Relaxed structures: In0.5Al0.5As/In0.0625Ga0.9375Sb on In0.625Al0.375As(001)

Each layer is strained to the substrate's lattice, and an alloy is one quasirandom cell.

Bulk In0.0625Ga0.9375Sb, strained in its (001) plane (In0.0625Ga0.9375Sb), relaxed in r2SCAN+rVV10:
{"group": "P-4m2", "cell": {"a": 8.383, "c": 12.642}, "sites": [["Ga", "1a", 0, 0, 0], ["Ga", "1c", 0.5, 0.5, 0.5], ["Ga", "1d", 0, 0, 0.5], ["Ga", "2g", 0, 0.5, 0.0008], ["Ga", "2g", 0, 0.5, 0.4997], ["Ga", "8l", 0.2473, 0.2486, 0.748], ["In", "1b", 0.5, 0.5, 0], ["Sb", "4j", 0, 0.2482, 0.3767], ["Sb", "4j", 0, 0.2504, 0.8754], ["Sb", "4k", 0.2403, 0.5, 0.1319], ["Sb", "4k", 0.2496, 0.5, 0.6246]]}

A superlattice of the two layers (12 Al, 24 As, 22 Ga, 14 In and 24 Sb atoms), relaxed in r2SCAN:
96
Lattice="8.3835 0 0 0 8.3835 0 0 0 36.4009" pbc="T T T"
Al 4.208 4.21 0.693
Al 8.362 4.212 0.659
Al 4.211 8.363 0.673
In 8.358 8.364 0.673
As 2.087 4.194 1.967
As 2.204 0.001 2.075
As 6.291 4.287 2.051
As 6.173 8.288 2.16
In 2.134 2.131 3.592
In 6.253 2.128 3.587
In 2.131 6.255 3.591
Al 6.255 6.255 3.557
As 8.267 6.285 4.96
As 0 2.092 5.089
As 4.313 6.169 5.076
As 4.195 2.202 5.205
Al 4.225 4.225 6.587
In 8.34 4.228 6.586
In 4.229 8.341 6.584
In 8.339 8.34 6.585
As 2.2 4.307 7.982
As 6.171 4.194 8.101
As 2.091 8.275 8.092
As 6.285 0 8.212
In 2.13 2.13 9.481
Al 6.253 2.127 9.49
Al 2.126 6.257 9.473
Al 6.255 6.259 9.482
As 8.381 6.168 10.762
As 8.273 2.205 10.879
As 4.192 6.293 10.872
As 4.304 2.087 10.989
Al 4.22 4.225 12.253
Al 8.345 4.226 12.273
Al 4.224 8.346 12.293
In 8.344 8.342 12.261
As 2.107 4.196 13.527
As 2.188 -0.001 13.653
As 6.263 4.312 13.654
As 6.188 8.267 13.78
In 2.14 2.141 15.153
In 6.248 2.137 15.154
In 2.135 6.246 15.161
Al 6.249 6.247 15.19
As 0.002 2.203 16.65
As 8.291 6.182 16.568
As 4.285 6.268 16.702
As 4.195 2.109 16.783
In 8.37 8.362 18.036
Ga 4.211 4.21 18.11
Ga 8.363 4.214 18.058
Ga 4.216 8.363 18.085
Sb 2.083 4.217 19.638
Sb 6.221 0 19.748
Sb 6.301 4.195 19.68
Sb 2.172 8.364 19.707
Ga 2.105 2.116 21.213
Ga 6.282 2.115 21.265
Ga 2.104 6.272 21.259
Ga 6.281 6.272 21.268
Sb 0.015 2.098 22.804
Sb 4.18 2.11 22.813
Sb 0.004 6.289 22.821
Sb 4.19 6.277 22.83
Ga 0.006 0.006 24.383
Ga 4.189 0.006 24.378
Ga 0.007 4.189 24.387
Ga 4.189 4.188 24.379
Sb 6.288 0.003 25.95
Sb 2.113 4.192 25.943
Sb 6.274 4.19 25.937
Sb 2.099 0.001 25.956
Ga 2.116 2.105 27.512
Ga 6.27 2.105 27.511
Ga 2.116 6.28 27.514
Ga 6.27 6.28 27.512
Sb 0.002 2.173 29.034
Sb 0.003 6.208 29.04
Sb 4.193 2.083 29.109
Sb 4.191 6.301 29.116
In 0.006 0.003 30.713
Ga 4.188 0.005 30.711
Ga 0.006 4.186 30.692
Ga 4.188 4.187 30.661
Sb 6.27 4.189 32.239
Sb 2.116 4.179 32.257
Sb 2.185 0.014 32.383
Sb 6.2 0.003 32.367
Ga 2.14 2.135 33.913
Ga 6.249 2.134 33.866
Ga 6.247 6.249 33.857
Ga 2.138 6.251 33.86
Sb 8.365 2.179 35.397
Sb -0.001 6.205 35.355
Sb 4.218 2.113 35.513
Sb 4.193 6.267 35.472
